Relaxed surfaces of AlLiP2S6 (R3)

Miller indices refer to the conventional cell with roughly a = 5.8 Å, c = 18.8 Å. A slab's termination, or an adsorbate's site, needn't be the most stable one. Unless it was free, the lattice is the bulk crystal's, which may come from another functional.

A (0001) slab (2 Al, 2 Li, 4 P and 12 S atoms), relaxed in r2SCAN+rVV10 with the first 8 atoms held:
20
Lattice="5.9284 0 0 -2.9642 5.1341 0 0 0 23.6523" pbc="T T F"
P 0 3.423 9.701
S -0.88 1.654 10.193
S 1.972 3.545 10.193
S -1.091 5.069 10.193
S 0.995 1.828 13.46
S -1.879 3.358 13.46
S 0.883 5.082 13.46
P 2.964 1.711 13.959
S 0.874 1.657 7.026
S -1.966 3.548 7.026
S 1.092 5.062 7.026
P 0 3.423 7.53
Al 0 0 8.609
Li 2.964 1.711 8.604
Li 0 0 15.05
Al 0 3.423 15.042
P 2.964 1.711 16.127
S -0.997 1.837 16.627
S 1.872 3.352 16.627
S -0.874 5.079 16.627
